Relaxed crystal structures

Na7LiO4 (Pm), relaxed in r2SCAN:
{"group": "Pm", "cell": {"a": 5.954, "b": 3.608, "c": 6.786, "beta": 91.8}, "sites": [["Li", "1a", 0.86, 0, 0.07], ["Na", "1b", 0.6444, 0.5, 0.5826], ["Na", "1b", 0.1322, 0.5, 0.9191], ["Na", "1a", 0.3429, 0, 0.4143], ["Na", "1a", 0.4758, 0, 0.851], ["Na", "1b", 0.0044, 0.5, 0.3052], ["Na", "1b", 0.5301, 0.5, 0.1792], ["Na", "1a", 0.991, 0, 0.652], ["O", "1a", 0.2043, 0, 0.1024], ["O", "1b", 0.2504, 0.5, 0.6022], ["O", "1b", 0.7525, 0.5, 0.9149], ["O", "1a", 0.7348, 0, 0.3718]]}
